Relaxed structures from a DFT study of a Ge dangling bond (backed by three Ge) near the interface of GeO2 on Ge(001)

They can include metastable forms and reference structures, such as a clean host or a free molecule. Learned potentials proposed many of the starting structures, and made any amorphous part.

A reaction's end (Ge124H7O63, charge +1), relaxed in r2SCAN:
194
Lattice="11.3532 0 0 0 11.3532 0 0.4811 -0.3806 28.5721" pbc="T T T"
O 5.006 4.811 0.1
H 4.351 9.263 0.062
O 5.785 0.561 0.586
O 3.154 2.819 0.817
O 8.565 8.22 0.782
H 11.136 5.426 1.027
Ge 7.207 1.366 1.31
Ge 2.025 7.431 1.288
Ge 9.75 9.463 1.303
Ge 1.959 1.645 1.432
Ge 4.274 4.02 1.506
Ge 10.172 4.353 1.528
Ge 3.857 9.161 1.487
Ge 7.439 7.104 1.654
Ge 8.596 11.183 2.642
Ge 2.937 5.626 2.742
Ge 0.182 8.39 2.652
Ge 3.04 11.173 2.699
Ge 0.17 2.743 2.751
Ge 5.905 2.782 2.828
Ge 5.725 8.347 2.858
Ge 8.729 5.587 3.022
Ge 10.059 1.257 4.083
Ge 1.509 9.875 4.143
Ge 4.476 1.25 4.152
Ge 1.54 4.192 4.188
Ge 7.176 9.856 4.166
Ge 7.245 4.163 4.314
Ge 4.383 6.901 4.275
Ge 10.202 7.04 4.262
Ge 3.008 2.721 5.528
Ge 8.695 2.683 5.596
Ge 2.946 8.417 5.574
Ge 8.664 8.454 5.565
Ge 0.098 11.251 5.586
Ge 5.799 5.539 5.71
Ge 0.188 5.578 5.68
Ge 5.84 11.25 5.654
Ge 1.553 1.332 6.963
Ge 10.086 4.134 7.024
Ge 7.254 7.024 7.006
Ge 4.385 9.818 7.011
Ge 10.051 9.843 7.041
Ge 7.27 1.305 7.054
Ge 4.379 4.098 7.064
Ge 1.59 7.002 7.07
Ge 2.959 -0.095 8.388
Ge 0.164 2.733 8.436
Ge 8.652 5.578 8.403
Ge 5.821 8.414 8.437
Ge 11.48 8.409 8.444
Ge 8.66 -0.103 8.492
Ge 5.832 2.709 8.458
Ge 2.993 5.562 8.479
Ge 4.373 1.296 9.837
Ge 7.244 4.178 9.833
Ge 1.57 9.836 9.827
Ge 10.107 1.321 9.876
Ge 1.556 4.146 9.891
Ge 4.428 6.988 9.88
Ge 10.052 6.977 9.854
Ge 7.216 9.827 9.892
Ge 8.683 2.791 11.239
Ge 5.746 -0.12 11.276
Ge 11.53 -0.124 11.268
Ge 2.998 2.72 11.289
Ge 5.83 5.55 11.291
Ge 11.473 5.577 11.282
Ge 2.993 8.438 11.258
Ge 8.639 8.387 11.291
Ge 7.175 1.395 12.556
Ge 1.612 1.257 12.705
Ge 4.394 4.157 12.726
Ge 10.082 4.165 12.736
Ge 1.558 7.024 12.65
Ge 7.212 6.969 12.727
Ge 10.108 9.807 12.666
Ge 4.354 9.832 12.769
Ge 8.592 -0.048 13.857
Ge 5.812 2.708 14.125
Ge 11.569 2.702 14.065
Ge 2.937 5.604 14.08
Ge 5.756 8.368 14.147
Ge 11.549 8.41 14.147
Ge 8.669 5.608 14.164
Ge 2.961 -0.113 14.274
Ge 10.062 1.227 15.313
Ge 7.293 9.864 15.305
Ge 1.607 4.125 15.502
Ge 7.182 4.19 15.536
Ge 4.487 1.265 15.647
Ge 4.226 7.033 15.613
Ge 10.155 6.976 15.585
Ge 1.521 9.807 15.76
Ge 8.941 2.918 16.642
Ge 9.118 8.944 16.596
Ge 10.819 10.779 16.756
Ge 3.308 3.028 16.922
Ge 11.338 5.279 16.903
Ge 5.587 5.471 16.877
Ge 5.995 11.126 16.884
O 10.061 4.09 17.281
Ge 2.917 8.412 17.285
O 4.48 4.235 17.531
H 6.857 0.622 17.817
O 6.411 6.388 18.165
O 8.366 8.873 18.217
H 0.532 5.605 18.273
O 10.523 0.21 18.413
O 8.675 2.059 18.37
O 2.481 2.447 18.386
Ge 4.698 9.698 18.373
H 9.387 1.333 18.456
O 2.065 7.473 18.608
O 3.955 11.056 19.237
O 10.649 7.519 19.334
O 6.872 3.814 19.499
O 5.491 8.701 19.625
O 0.99 9.812 19.574
Ge 6.352 7.186 19.727
Ge 9.162 8.396 19.698
Ge 0.916 8.066 19.799
Ge 8.353 2.987 19.919
Ge 10.968 10.821 19.962
Ge 2.652 2.892 20.066
O 9.771 3.928 20.152
O 3.969 4.012 20.241
O 1.238 3.782 20.541
O 7.945 7.421 20.452
O 9.656 9.833 20.59
Ge 5.605 4.328 20.663
Ge 3.994 0.179 20.904
O 5.664 6.052 20.882
O 11.413 0.784 20.975
O 2.85 1.481 21.069
O 8.122 1.806 21.165
O 5.63 0.696 21.263
Ge 11.063 3.921 21.349
O 1.197 7.738 21.491
O 3.543 10.159 21.862
O 10.925 5.504 22
Ge 6.624 1.84 22.113
O 6.037 3.492 22.136
O 10.728 2.803 22.635
O 5.706 8.344 22.569
Ge 11.234 1.131 22.693
Ge 0.432 6.793 22.776
Ge 4.453 9.444 23.166
O 10.038 0.045 23.282
O 3.439 2.837 23.596
O 10.44 7.576 23.616
O 1.317 0.982 23.671
O 7.02 1.471 23.744
O 7.728 6.388 23.725
O 1.727 6.256 23.823
Ge 6.138 7.139 23.799
H 3.946 3.552 24
O 4.69 6.109 23.98
O 3.253 8.604 24.113
O 5.057 10.809 24.077
Ge 3.198 6.912 24.548
Ge 2.143 2.226 24.593
Ge 9.26 6.717 24.625
O 7.947 10.313 24.637
Ge 6.578 0.047 24.656
Ge 9.531 -0.295 24.934
O 1.038 3.538 24.903
O 10.101 5.243 25.065
O 6.056 8.232 25.178
O 10.516 9.765 25.535
H 9.488 0.935 25.815
O 2.854 1.481 26
Ge 11.259 4.295 25.984
O 8.757 7.614 26.053
O 6.409 0.646 26.287
O 3.08 6.663 26.272
Ge 7.11 8.004 26.546
O 1.717 10.165 26.477
O 10.377 2.997 26.775
O 0.463 7.707 26.888
Ge 11.541 9.426 26.884
Ge 2.667 0.132 27.08
O 0.856 5.089 27.229
O 6.389 6.597 27.277
Ge 1.738 6.612 27.431
O 6.929 9.448 27.514
O 4.201 10.739 27.472
O 8.126 4.358 27.637
Ge 5.939 10.917 27.568
Ge 9.355 3.222 28.201
Ge 6.946 5.4 28.436
O 10.806 9.9 28.404
O 1.775 0.652 28.491
O 8.591 1.653 28.506

A reaction's end (Ge124H7O63, charge +1), relaxed in r2SCAN:
194
Lattice="11.3532 0 0 0 11.3532 0 0.4811 -0.3806 28.5721" pbc="T T T"
O 5.01 4.827 0.099
H 4.362 9.271 0.063
O 5.781 0.569 0.6
O 3.162 2.827 0.816
O 8.572 8.229 0.781
H 11.144 5.427 1.021
Ge 7.209 1.374 1.313
Ge 2.029 7.443 1.287
Ge 9.757 9.473 1.3
Ge 1.968 1.653 1.434
Ge 4.28 4.03 1.504
Ge 10.181 4.357 1.53
Ge 3.866 9.169 1.487
Ge 7.449 7.112 1.657
Ge 8.604 11.191 2.642
Ge 2.944 5.635 2.741
Ge 0.19 8.402 2.652
Ge 3.053 11.181 2.699
Ge 0.18 2.749 2.754
Ge 5.914 2.794 2.829
Ge 5.735 8.355 2.86
Ge 8.741 5.595 3.023
Ge 10.072 1.261 4.085
Ge 1.524 9.881 4.144
Ge 4.49 1.258 4.152
Ge 1.553 4.198 4.189
Ge 7.19 9.861 4.167
Ge 7.26 4.17 4.315
Ge 4.396 6.905 4.275
Ge 10.216 7.047 4.262
Ge 3.023 2.726 5.528
Ge 8.709 2.689 5.597
Ge 2.961 8.422 5.576
Ge 8.679 8.458 5.566
Ge 0.114 11.255 5.588
Ge 5.813 5.544 5.71
Ge 0.203 5.584 5.68
Ge 5.855 11.258 5.652
Ge 1.573 1.334 6.964
Ge 10.104 4.138 7.026
Ge 7.272 7.026 7.007
Ge 4.403 9.823 7.011
Ge 10.07 9.845 7.042
Ge 7.287 1.309 7.054
Ge 4.397 4.1 7.064
Ge 1.607 7.004 7.07
Ge 2.981 -0.092 8.391
Ge 0.185 2.734 8.434
Ge 8.672 5.582 8.406
Ge 0.147 8.41 8.446
Ge 5.842 8.419 8.435
Ge 8.679 -0.101 8.488
Ge 5.85 2.711 8.461
Ge 3.011 5.564 8.477
Ge 4.396 1.296 9.845
Ge 7.266 4.177 9.834
Ge 1.591 9.837 9.827
Ge 10.129 1.321 9.872
Ge 1.58 4.14 9.89
Ge 4.447 6.992 9.873
Ge 10.076 6.978 9.859
Ge 7.243 9.827 9.89
Ge 8.71 2.788 11.236
Ge 0.2 -0.123 11.267
Ge 5.778 -0.122 11.278
Ge 3.019 2.718 11.299
Ge 5.85 5.558 11.282
Ge 11.495 5.566 11.28
Ge 3.015 8.438 11.257
Ge 8.668 8.396 11.297
Ge 7.212 1.387 12.559
Ge 1.583 7.011 12.641
Ge 1.62 1.258 12.713
Ge 4.423 4.165 12.718
Ge 10.108 4.155 12.738
Ge 7.237 6.972 12.717
Ge 10.138 9.816 12.68
Ge 4.38 9.832 12.767
Ge 8.646 -0.024 13.889
Ge 5.862 2.731 14.103
Ge 11.572 2.684 14.088
Ge 2.963 5.603 14.081
Ge 8.672 5.592 14.144
Ge 5.78 8.362 14.143
Ge 11.585 8.396 14.143
Ge 2.983 -0.118 14.267
Ge 7.295 9.883 15.3
Ge 10.074 1.25 15.396
Ge 1.629 4.122 15.494
Ge 7.278 4.136 15.544
Ge 4.505 1.307 15.596
Ge 10.179 6.932 15.558
Ge 4.292 6.996 15.617
Ge 1.579 9.767 15.759
Ge 9.201 8.965 16.484
Ge 6.006 -0.151 16.846
Ge 8.956 2.883 16.809
Ge 10.91 10.775 16.758
Ge 3.344 3.046 16.913
Ge 11.363 5.257 16.906
Ge 5.664 5.416 16.851
Ge 2.992 8.371 17.295
O 10.112 4.091 17.357
O 4.498 4.259 17.55
H 6.905 0.666 17.775
O 6.502 6.39 18.108
H 0.604 5.668 18.233
O 8.506 8.897 18.288
Ge 4.747 9.75 18.326
O 10.653 0.073 18.405
O 8.445 2.172 18.358
O 2.565 2.403 18.368
H 7.547 9.083 18.44
O 2.172 7.452 18.654
O 10.746 7.519 19.332
O 4.011 11.037 19.276
O 5.939 8.814 19.354
O 6.703 3.919 19.564
Ge 6.404 7.134 19.685
O 1.11 9.783 19.701
Ge 8.216 3.044 19.847
Ge 1.031 8.043 19.85
Ge 9.287 8.312 19.854
Ge 2.571 2.905 20.041
Ge 11.049 10.784 19.971
O 9.578 4.062 20.205
O 1.053 3.688 20.349
O 3.786 4.126 20.32
O 8.009 7.317 20.44
Ge 5.448 4.398 20.706
O 9.741 9.783 20.66
O 5.528 6.157 20.83
Ge 3.973 0.216 20.929
O 11.414 0.763 20.984
O 2.797 1.493 21.04
O 8.017 1.946 21.189
O 5.576 0.768 21.334
Ge 10.95 3.92 21.278
O 1.274 7.673 21.531
O 3.542 10.178 21.875
O 10.966 5.496 21.975
Ge 6.549 1.963 22.148
O 5.868 3.585 22.197
O 10.707 2.816 22.6
O 5.706 8.398 22.58
Ge 11.202 1.146 22.683
Ge 0.461 6.749 22.803
Ge 4.445 9.484 23.196
O 9.995 0.076 23.281
O 3.398 2.814 23.572
O 10.457 7.565 23.599
O 1.268 0.984 23.688
O 7.732 6.438 23.709
O 6.947 1.571 23.779
Ge 6.141 7.184 23.805
O 1.737 6.243 23.884
H 3.937 3.513 23.963
O 4.701 6.144 23.976
O 3.247 8.62 24.123
O 5.028 10.844 24.123
Ge 2.111 2.226 24.593
Ge 9.264 6.737 24.622
Ge 3.211 6.931 24.571
O 7.912 10.383 24.641
Ge 6.548 0.125 24.67
Ge 9.51 -0.256 24.938
O 1.019 3.548 24.898
O 10.091 5.259 25.069
O 6.053 8.261 25.192
O 10.488 9.789 25.531
H 9.491 0.968 25.827
O 2.837 1.5 26.003
Ge 11.255 4.312 25.986
O 8.758 7.642 26.044
O 6.391 0.692 26.315
O 3.102 6.693 26.297
O 1.702 10.192 26.463
Ge 7.114 8.03 26.553
O 10.378 3.014 26.782
O 0.467 7.727 26.864
Ge 11.529 9.445 26.868
Ge 2.66 0.147 27.08
O 0.86 5.11 27.221
O 6.403 6.616 27.28
Ge 1.737 6.635 27.43
O 6.933 9.475 27.518
O 4.192 10.75 27.477
O 8.13 4.369 27.642
Ge 5.93 10.938 27.576
Ge 9.355 3.231 28.207
Ge 6.952 5.414 28.438
O 10.806 9.908 28.398
O 1.774 0.661 28.497
O 8.591 1.661 28.507

A reaction's end (Ge124H7O63, charge +1), relaxed in r2SCAN:
194
Lattice="11.3532 0 0 0 11.3532 0 0.4811 -0.3806 28.5721" pbc="T T T"
O 5.004 4.825 0.093
H 4.369 9.265 0.071
O 5.781 0.557 0.592
O 3.156 2.821 0.812
O 8.561 8.22 0.777
H 11.137 5.422 1.023
Ge 7.204 1.367 1.316
Ge 2.025 7.443 1.291
Ge 9.745 9.47 1.284
Ge 1.969 1.646 1.444
Ge 4.274 4.026 1.5
Ge 10.177 4.352 1.538
Ge 3.865 9.167 1.494
Ge 7.44 7.106 1.659
Ge 0.181 8.404 2.646
Ge 8.599 11.184 2.641
Ge 2.938 5.63 2.741
Ge 3.052 11.178 2.711
Ge 0.177 2.744 2.759
Ge 5.906 2.79 2.828
Ge 5.73 8.349 2.868
Ge 8.734 5.592 3.027
Ge 10.065 1.256 4.087
Ge 1.515 9.877 4.146
Ge 4.487 1.256 4.16
Ge 1.549 4.194 4.194
Ge 7.186 9.857 4.172
Ge 7.252 4.165 4.317
Ge 4.387 6.9 4.28
Ge 10.21 7.047 4.261
Ge 3.018 2.721 5.536
Ge 8.701 2.684 5.6
Ge 2.951 8.417 5.58
Ge 8.673 8.455 5.571
Ge 0.106 11.251 5.591
Ge 5.805 5.54 5.715
Ge 0.195 5.583 5.682
Ge 5.851 11.254 5.66
Ge 1.564 1.328 6.969
Ge 10.096 4.136 7.029
Ge 7.264 7.024 7.011
Ge 4.393 9.819 7.015
Ge 10.062 9.842 7.048
Ge 7.28 1.307 7.062
Ge 4.39 4.097 7.072
Ge 1.598 7.002 7.077
Ge 2.968 -0.099 8.4
Ge 0.177 2.731 8.437
Ge 8.661 5.578 8.412
Ge 5.832 8.416 8.441
Ge 8.673 -0.102 8.496
Ge 5.842 2.709 8.47
Ge 3.001 5.56 8.485
Ge 11.49 8.407 8.454
Ge 4.381 1.296 9.849
Ge 7.258 4.175 9.847
Ge 1.581 9.828 9.842
Ge 10.125 1.32 9.88
Ge 1.567 4.14 9.898
Ge 4.442 6.985 9.88
Ge 10.062 6.976 9.866
Ge 7.23 9.83 9.895
Ge 8.709 2.79 11.246
Ge 5.763 -0.116 11.282
Ge 11.541 -0.126 11.28
Ge 3.006 2.717 11.306
Ge 5.839 5.553 11.298
Ge 11.48 5.564 11.288
Ge 3.007 8.421 11.268
Ge 8.65 8.394 11.3
Ge 7.204 1.393 12.559
Ge 1.61 1.262 12.726
Ge 4.41 4.156 12.737
Ge 1.574 6.994 12.656
Ge 7.224 6.972 12.73
Ge 10.118 9.81 12.684
Ge 10.097 4.16 12.758
Ge 4.372 9.827 12.764
Ge 8.612 -0.036 13.887
Ge 5.877 2.747 14.12
Ge 11.559 2.681 14.109
Ge 2.94 5.575 14.113
Ge 11.57 8.387 14.133
Ge 8.668 5.609 14.166
Ge 5.764 8.368 14.153
Ge 2.981 -0.125 14.264
Ge 7.316 9.844 15.317
Ge 10.033 1.25 15.379
Ge 4.543 1.271 15.586
Ge 1.608 4.096 15.559
Ge 7.253 4.183 15.586
Ge 4.252 7.012 15.62
Ge 10.169 6.963 15.57
Ge 1.523 9.799 15.735
Ge 9.158 8.935 16.597
Ge 10.851 10.781 16.745
Ge 8.933 2.89 16.802
Ge 6.048 -0.186 16.879
Ge 3.39 2.995 16.911
Ge 11.331 5.277 16.924
Ge 5.617 5.469 16.9
Ge 2.897 8.384 17.275
O 10.1 4.082 17.359
O 4.471 4.259 17.561
H 6.906 0.632 17.843
O 6.321 6.511 18.174
O 8.39 8.816 18.206
H 0.554 5.685 18.259
Ge 4.723 9.679 18.291
O 10.748 0.204 18.359
O 8.423 2.182 18.358
O 2.888 2.174 18.456
O 2.104 7.469 18.643
H 3.518 0.519 18.791
O 3.91 -0.228 19.316
O 10.681 7.526 19.397
O 6.697 3.943 19.567
O 5.496 8.823 19.635
O 1.073 9.806 19.637
Ge 9.181 8.407 19.708
Ge 8.219 3.075 19.834
Ge 6.323 7.264 19.755
Ge 0.957 8.071 19.845
Ge 11.022 10.827 19.916
Ge 2.621 2.908 20.049
O 1.029 3.577 20.125
O 9.583 4.091 20.193
O 3.781 4.162 20.359
O 7.918 7.484 20.477
O 9.678 9.872 20.54
Ge 5.463 4.446 20.724
O 5.548 6.179 20.904
O 11.457 0.751 20.98
Ge 3.978 0.281 21.085
O 2.792 1.534 21.129
O 8.043 1.988 21.194
Ge 11.011 3.912 21.18
O 5.604 0.823 21.285
O 1.271 7.784 21.541
O 11.176 5.492 21.823
O 3.581 10.164 21.868
Ge 6.585 2 22.155
O 5.866 3.599 22.205
O 10.819 2.852 22.543
O 5.73 8.371 22.583
Ge 11.23 1.159 22.664
Ge 0.493 6.77 22.759
Ge 4.484 9.453 23.204
O 9.976 0.154 23.281
O 3.423 2.783 23.609
O 10.443 7.501 23.551
O 1.279 0.969 23.694
O 7.731 6.38 23.724
O 6.958 1.583 23.782
Ge 6.154 7.149 23.804
O 1.746 6.264 23.871
H 3.954 3.487 24.001
O 4.702 6.131 23.99
O 3.272 8.625 24.135
O 5.063 10.864 24.054
Ge 2.117 2.205 24.614
Ge 9.271 6.702 24.612
Ge 3.216 6.929 24.577
O 7.934 10.387 24.633
Ge 6.572 0.125 24.664
Ge 9.533 -0.25 24.934
O 1.033 3.533 24.913
O 10.096 5.225 25.067
O 6.076 8.252 25.176
O 10.532 9.786 25.474
H 9.511 0.94 25.868
O 2.832 1.47 26.023
Ge 11.262 4.295 25.996
O 8.779 7.639 26.02
O 6.388 0.68 26.306
O 3.099 6.694 26.301
Ge 7.135 8.019 26.541
O 1.714 10.15 26.485
O 10.385 2.999 26.794
O 0.452 7.704 26.855
Ge 11.521 9.423 26.85
Ge 2.663 0.113 27.096
O 0.867 5.098 27.228
O 6.422 6.603 27.262
Ge 1.733 6.63 27.435
O 6.952 9.466 27.505
O 4.205 10.718 27.457
O 8.131 4.358 27.645
Ge 5.939 10.921 27.571
Ge 9.355 3.221 28.215
Ge 6.951 5.406 28.436
O 10.765 9.893 28.361
O 1.782 0.622 28.516
O 8.587 1.653 28.509

A reaction's end (Ge124H7O63, charge +1), relaxed in r2SCAN:
194
Lattice="11.3532 0 0 0 11.3532 0 0.4811 -0.3806 28.5721" pbc="T T T"
O 5.017 4.823 0.107
H 4.377 9.273 0.063
O 5.787 0.563 0.589
O 3.163 2.831 0.821
O 8.576 8.234 0.788
H 11.152 5.427 1.016
Ge 7.209 1.369 1.306
Ge 2.035 7.44 1.272
Ge 9.761 9.479 1.301
Ge 1.972 1.653 1.435
Ge 4.284 4.03 1.51
Ge 10.187 4.357 1.523
Ge 3.872 9.169 1.483
Ge 7.454 7.113 1.656
Ge 0.201 8.404 2.644
Ge 8.608 11.195 2.642
Ge 2.949 5.641 2.74
Ge 3.061 11.182 2.697
Ge 0.186 2.753 2.754
Ge 5.921 2.792 2.827
Ge 5.741 8.357 2.861
Ge 8.751 5.598 3.019
Ge 10.075 1.267 4.083
Ge 1.53 9.884 4.14
Ge 4.497 1.261 4.153
Ge 1.56 4.204 4.188
Ge 7.197 9.868 4.168
Ge 7.267 4.175 4.31
Ge 4.4 6.91 4.275
Ge 10.226 7.052 4.256
Ge 3.031 2.732 5.528
Ge 8.715 2.696 5.596
Ge 2.966 8.43 5.575
Ge 8.69 8.464 5.562
Ge 0.121 11.261 5.582
Ge 0.211 5.592 5.68
Ge 5.821 5.551 5.708
Ge 5.863 11.262 5.657
Ge 1.579 1.339 6.959
Ge 10.112 4.144 7.024
Ge 7.281 7.035 7.001
Ge 4.41 9.828 7.01
Ge 10.079 9.853 7.04
Ge 7.295 1.324 7.06
Ge 4.405 4.109 7.064
Ge 1.614 7.013 7.074
Ge 2.989 -0.084 8.386
Ge 0.196 2.741 8.431
Ge 8.678 5.592 8.401
Ge 0.152 8.42 8.45
Ge 5.853 8.427 8.434
Ge 8.691 -0.092 8.489
Ge 5.855 2.726 8.467
Ge 3.021 5.574 8.479
Ge 4.399 1.306 9.842
Ge 7.276 4.199 9.841
Ge 1.607 9.845 9.825
Ge 10.144 1.331 9.874
Ge 1.587 4.151 9.888
Ge 4.464 7.001 9.875
Ge 10.08 6.983 9.857
Ge 7.25 9.841 9.887
Ge 8.722 2.805 11.234
Ge 0.22 -0.118 11.269
Ge 5.785 -0.104 11.274
Ge 3.028 2.732 11.296
Ge 5.855 5.576 11.303
Ge 11.501 5.575 11.279
Ge 3.027 8.44 11.255
Ge 8.672 8.407 11.292
Ge 7.215 1.411 12.55
Ge 1.595 7.017 12.635
Ge 1.631 1.282 12.719
Ge 4.427 4.17 12.729
Ge 10.111 4.171 12.743
Ge 7.259 6.998 12.742
Ge 10.157 9.81 12.664
Ge 4.389 9.853 12.763
Ge 8.67 -0.004 13.841
Ge 11.573 2.7 14.095
Ge 5.882 2.752 14.117
Ge 2.964 5.606 14.082
Ge 0.241 8.386 14.132
Ge 8.696 5.616 14.164
Ge 5.75 8.387 14.173
Ge 2.987 -0.13 14.272
Ge 7.425 9.864 15.277
Ge 10.073 1.243 15.373
Ge 1.632 4.127 15.502
Ge 4.538 1.319 15.624
Ge 7.271 4.184 15.558
Ge 10.211 6.942 15.577
Ge 4.272 7.004 15.631
Ge 1.559 9.78 15.743
Ge 9.217 8.915 16.599
Ge 10.894 10.772 16.745
Ge 8.92 2.863 16.771
Ge 5.927 11.002 16.75
Ge 3.333 3.052 16.933
Ge 11.352 5.232 16.928
Ge 5.651 5.453 16.893
O 10.114 4.032 17.315
Ge 2.926 8.362 17.281
O 4.492 4.261 17.541
O 6.39 6.451 18.167
O 8.414 8.795 18.184
O 8.348 2.127 18.285
H 0.572 5.584 18.28
O 10.76 0.153 18.368
O 2.535 2.438 18.383
Ge 4.684 9.69 18.42
O 2.092 7.41 18.592
H 7.484 11.012 19.086
O 3.998 11.09 19.241
O 10.68 7.47 19.328
O 6.716 3.905 19.557
O 5.518 8.733 19.65
O 1.097 9.729 19.647
H 7.049 -0.148 19.661
Ge 9.199 8.364 19.687
Ge 8.208 2.988 19.803
Ge 6.356 7.195 19.756
Ge 0.952 7.991 19.811
Ge 11.064 10.774 19.922
Ge 2.587 2.933 20.063
O 9.619 3.953 20.128
O 3.826 4.133 20.305
O 1.092 3.735 20.417
O 7.956 7.432 20.461
O 9.723 9.807 20.536
Ge 5.485 4.392 20.726
Ge 3.961 0.217 20.918
O 5.599 6.125 20.921
O 11.476 0.715 20.973
O 2.817 1.517 21.052
O 8.015 1.904 21.156
O 5.575 0.725 21.343
Ge 10.936 3.879 21.277
O 1.239 7.599 21.485
O 3.508 10.187 21.862
O 10.877 5.436 22.017
Ge 6.561 1.924 22.136
O 5.878 3.538 22.201
O 10.682 2.753 22.579
O 5.687 8.393 22.578
Ge 11.208 1.093 22.661
Ge 0.41 6.714 22.771
O 10.007 0.006 23.248
Ge 4.418 9.476 23.171
O 3.387 2.805 23.578
O 10.432 7.547 23.593
O 1.259 0.961 23.694
O 7.697 6.407 23.71
O 6.978 1.52 23.759
Ge 6.109 7.163 23.786
O 1.693 6.231 23.863
H 3.912 3.515 23.968
O 4.663 6.129 23.957
O 3.211 8.612 24.089
O 5.011 10.822 24.119
Ge 3.171 6.922 24.535
Ge 2.093 2.216 24.587
Ge 9.234 6.719 24.605
O 7.905 10.34 24.636
Ge 6.543 0.086 24.653
Ge 9.504 -0.287 24.906
O 0.996 3.539 24.879
O 10.055 5.244 25.08
O 6.018 8.231 25.185
O 10.482 9.775 25.535
H 9.483 0.955 25.77
O 2.81 1.501 26.011
Ge 11.239 4.306 25.971
O 8.736 7.628 26.03
O 6.387 0.672 26.294
O 3.072 6.699 26.267
Ge 7.094 8.017 26.534
O 1.7 10.176 26.478
O 10.378 3.002 26.78
O 11.793 7.723 26.905
Ge 11.519 9.442 26.875
Ge 2.65 0.144 27.081
O 0.85 5.101 27.208
O 6.39 6.613 27.291
Ge 1.726 6.626 27.414
O 6.915 9.46 27.506
O 4.185 10.759 27.49
O 8.133 4.368 27.647
Ge 5.926 10.931 27.564
Ge 9.359 3.226 28.202
Ge 6.955 5.414 28.438
O 10.796 9.923 28.402
O 1.771 0.657 28.505
O 8.595 1.658 28.506
